Relaxed structures: F-43m ZnTe(100) on R-3 Ba2BiSbO6(01-12)

2 cells of ZnTe(100) on 1 of Ba2BiSbO6(01-12), with [001] along [01-1-1]; the film is strained by −0.3% and −1.2% in the plane and +0.9% along its normal. The learned potential PET-MAD placed the film on the substrate, for up to three pairs of terminations. DFT then relaxed up to 6 Å on each side of the interface, with the rest of the substrate held and the rest of the film rigid, and the same atoms of each slab alone.

The interface (10 Ba, 5 Bi, 30 O, 5 Sb, 12 Te and 12 Zn atoms), relaxed in r2SCAN+rVV10:
74
Lattice="6.0145 0 0 0 6.0659 0 0 0 53.76" pbc="T T F"
O 3.022 2.835 7.418
Ba 5.654 2.922 7.599
O 1.27 4.339 9.232
Sb 2.796 3.008 9.311
Bi 5.813 6.025 9.325
O 4.297 4.401 9.372
O 1.352 1.627 9.568
O 4.296 1.657 9.675
O 2.744 3.295 11.299
Ba 2.797 6.058 11.338
Ba 5.823 3.034 11.437
O 5.887 5.795 11.466
O 4.312 1.25 13.331
O 1.102 1.538 13.302
Sb 5.859 0 13.519
Bi 2.852 3.033 13.519
O 4.602 4.528 13.736
O 1.392 4.816 13.707
O 5.863 0.288 15.496
Ba 2.887 0 15.648
Ba 5.876 3.033 15.661
O 2.9 2.745 15.813
O 1.357 4.283 17.602
O 4.161 4.571 17.573
Bi 5.911 0 17.79
Sb 2.904 3.033 17.79
O 1.647 1.495 18.007
O 4.451 1.783 17.978
O 2.907 3.321 19.767
Ba 2.92 0 19.932
Ba 5.946 3.033 19.919
O 5.959 5.778 20.084
O 1.205 1.538 21.844
O 4.415 1.25 21.873
Sb 5.963 0 22.061
Bi 2.955 3.033 22.061
O 1.496 4.816 22.249
O 4.706 4.528 22.278
O 6.006 0.241 24.139
Ba 6.006 3.041 24.149
Ba 2.974 0.002 24.245
O 2.852 2.774 24.257
O 4.414 4.416 25.916
O 1.506 4.412 26.043
O 4.454 1.689 26.171
Sb 2.964 3.048 26.223
Bi 5.957 0.055 26.281
O 1.477 1.701 26.387
Ba 5.9 3.157 28.046
O 3.186 3.25 28.144
Zn 2.971 2.674 29.932
Te 4.612 0.922 30.745
Te 1.306 4.249 31.002
Zn 5.949 2.518 32.43
Zn 3.03 5.64 32.44
Te 1.478 1.049 33.968
Te 4.468 4.066 33.969
Zn 2.968 2.562 35.497
Zn 5.975 5.595 35.497
Te 4.471 1.046 37.032
Te 1.464 4.079 37.032
Zn 5.975 2.562 38.567
Zn 2.968 5.595 38.567
Te 1.464 1.046 40.102
Te 4.471 4.079 40.102
Zn 2.968 2.562 41.637
Zn 5.975 5.595 41.637
Te 4.484 1.034 43.17
Te 1.453 4.09 43.171
Zn 5.976 2.562 44.721
Zn 2.968 5.597 44.723
Te 1.67 1.252 46.325
Te 4.26 3.867 46.32
Zn 5.967 5.596 46.365

The strained slab of F-43m ZnTe(100) alone (12 Te and 12 Zn atoms), relaxed in r2SCAN+rVV10:
24
Lattice="6.0145 0 0 0 6.0659 0 0 0 28.8" pbc="T T F"
Te 4.681 0.819 6.643
Zn 2.967 2.543 6.601
Te 1.256 4.269 6.649
Zn 5.978 2.539 8.245
Zn 2.974 5.573 8.246
Te 1.479 1.034 9.801
Te 4.465 4.045 9.801
Zn 2.972 2.54 11.331
Zn 5.979 5.573 11.331
Te 4.475 1.023 12.866
Te 1.468 4.056 12.866
Zn 5.979 2.54 14.4
Zn 2.972 5.573 14.4
Te 1.468 1.023 15.935
Te 4.475 4.056 15.935
Zn 2.972 2.54 17.47
Zn 5.979 5.573 17.47
Te 4.488 1.012 19.004
Te 1.457 4.068 19.005
Zn 5.98 2.54 20.555
Zn 2.972 5.574 20.556
Te 1.674 1.23 22.159
Te 4.264 3.845 22.154
Zn 5.971 5.574 22.199

The interface (10 Ba, 5 Bi, 30 O, 5 Sb, 12 Te and 12 Zn atoms), relaxed in r2SCAN+rVV10:
74
Lattice="6.0145 0 0 0 6.0659 0 0 0 53.76" pbc="T T F"
O 2.839 2.668 7.433
Ba 2.831 0.134 7.608
Sb 2.83 3.022 9.314
O 1.449 4.496 9.289
O 4.176 4.534 9.293
Bi 5.836 6.042 9.334
O 1.477 1.519 9.641
O 4.206 1.537 9.64
Ba 5.83 3.008 11.324
O 2.843 3.269 11.309
O 5.852 5.77 11.474
Ba 2.814 6.026 11.455
O 4.312 1.25 13.339
O 1.102 1.538 13.31
Sb 5.859 0 13.528
Bi 2.852 3.033 13.528
O 4.602 4.528 13.745
O 1.392 4.816 13.716
O 5.863 0.288 15.505
Ba 2.887 0 15.656
Ba 5.876 3.033 15.669
O 2.9 2.745 15.821
O 1.357 4.283 17.61
O 4.161 4.571 17.581
Bi 5.911 0 17.798
Sb 2.904 3.033 17.798
O 1.647 1.495 18.015
O 4.451 1.783 17.986
O 2.907 3.321 19.775
Ba 2.92 0 19.94
Ba 5.946 3.033 19.927
O 5.959 5.778 20.092
O 4.415 1.25 21.881
O 1.205 1.538 21.852
Sb 5.963 0 22.069
Bi 2.955 3.033 22.069
O 4.706 4.528 22.286
O 1.496 4.816 22.257
Ba 2.995 0.032 24.148
O 5.969 0.268 24.145
O 2.941 2.796 24.268
Ba 5.978 3.055 24.27
O 1.577 4.509 25.94
O 4.311 4.535 25.981
Sb 2.965 3.059 26.239
Bi 6.008 0.021 26.282
O 1.634 1.553 26.342
O 4.352 1.616 26.308
Ba 3.059 6.035 28.073
O 2.938 3.416 28.154
Zn 2.143 3.143 29.848
Te 0.379 4.797 30.645
Te 3.641 1.496 31.048
Zn 1.905 0.083 32.403
Zn 5.057 3.254 32.401
Te 0.471 1.659 33.938
Te 3.469 4.675 33.938
Zn 4.983 0.127 35.467
Zn 1.976 3.159 35.467
Te 3.48 1.643 37.001
Te 0.473 4.676 37.001
Zn 1.976 0.127 38.536
Zn 4.983 3.159 38.536
Te 0.473 1.643 40.071
Te 3.48 4.676 40.071
Zn 4.983 0.127 41.606
Zn 1.976 3.159 41.606
Te 3.492 1.632 43.139
Te 0.462 4.688 43.141
Zn 1.976 0.128 44.692
Zn 4.985 3.159 44.691
Zn 4.976 0.127 46.335
Te 0.678 1.849 46.295
Te 3.269 4.464 46.289

The interface (10 Ba, 5 Bi, 30 O, 5 Sb, 12 Te and 12 Zn atoms), relaxed in r2SCAN+rVV10:
74
Lattice="6.0145 0 0 0 6.0659 0 0 0 53.76" pbc="T T F"
O 3.022 2.835 6.692
Ba 5.654 2.922 6.873
O 1.27 4.339 8.506
Sb 2.796 3.008 8.585
O 4.297 4.401 8.646
Bi 5.813 6.025 8.599
O 1.352 1.627 8.842
O 4.296 1.657 8.949
O 2.744 3.295 10.573
Ba 2.797 6.058 10.612
Ba 5.823 3.034 10.711
O 5.887 5.795 10.741
O 4.312 1.25 12.606
O 1.102 1.538 12.576
Sb 5.859 0 12.794
Bi 2.852 3.033 12.794
O 4.602 4.528 13.011
O 1.392 4.816 12.982
O 5.863 0.288 14.771
Ba 2.887 0 14.922
Ba 5.876 3.033 14.936
O 2.9 2.745 15.087
O 4.161 4.571 16.847
O 1.357 4.283 16.876
Bi 5.911 0 17.064
Sb 2.904 3.033 17.064
O 1.647 1.495 17.282
O 4.451 1.783 17.253
O 2.907 3.321 19.041
Ba 2.92 0 19.206
Ba 5.946 3.033 19.193
O 5.959 5.778 19.358
O 4.415 1.25 21.147
O 1.205 1.538 21.118
Sb 5.963 0 21.335
Bi 2.955 3.033 21.335
O 1.496 4.816 21.523
O 4.706 4.528 21.552
O 5.962 0.255 23.356
Ba 5.994 3.022 23.436
Ba 2.994 0.016 23.514
O 3.008 2.803 23.569
O 1.492 4.351 25.305
O 4.383 4.487 25.335
Bi 6.006 6.042 25.534
O 1.634 1.629 25.639
O 4.542 1.798 25.634
Sb 3.012 3.057 25.557
Ba 0.129 2.885 27.431
O 2.843 3.295 27.586
Te 5.435 5.874 28.74
Zn 3.255 4.568 28.855
Zn 0.554 0.619 30.871
Te 2.585 5.315 31.421
Te 5.31 2.701 31.451
Zn 4.048 0.953 32.966
Zn 0.975 3.898 33.019
Te 2.496 2.418 34.535
Te 5.503 5.451 34.535
Zn 0.993 0.902 36.07
Zn 4 3.935 36.07
Te 5.503 2.418 37.605
Te 2.496 5.451 37.605
Zn 4 0.902 39.14
Zn 0.993 3.935 39.14
Te 2.496 2.418 40.675
Te 5.503 5.451 40.675
Zn 0.979 0.884 42.2
Zn 4.012 3.954 42.201
Te 5.501 2.417 43.742
Te 2.494 5.45 43.755
Zn 3.596 1.307 45.163
Zn 1.392 3.529 45.161
Te 2.491 2.417 47.096

The strained slab of F-43m ZnTe(100) alone (12 Te and 12 Zn atoms), relaxed in r2SCAN+rVV10:
24
Lattice="6.0145 0 0 0 6.0659 0 0 0 32" pbc="T T F"
Te 5.513 5.463 6.493
Zn 0.599 0.505 8.425
Zn 4.416 4.354 8.426
Te 5.516 2.429 9.847
Te 2.508 5.462 9.858
Zn 4 0.929 11.401
Zn 1.019 3.928 11.401
Te 2.51 2.429 12.93
Te 5.518 5.462 12.93
Zn 1.007 0.912 14.465
Zn 4.014 3.945 14.465
Te 5.518 2.429 16
Te 2.51 5.462 16
Zn 4.014 0.912 17.535
Zn 1.007 3.945 17.535
Te 2.51 2.429 19.07
Te 5.518 5.462 19.07
Zn 0.994 0.895 20.595
Zn 4.026 3.964 20.596
Te 5.515 2.428 22.137
Te 2.509 5.461 22.15
Zn 3.61 1.317 23.558
Zn 1.406 3.539 23.556
Te 2.506 2.428 25.491
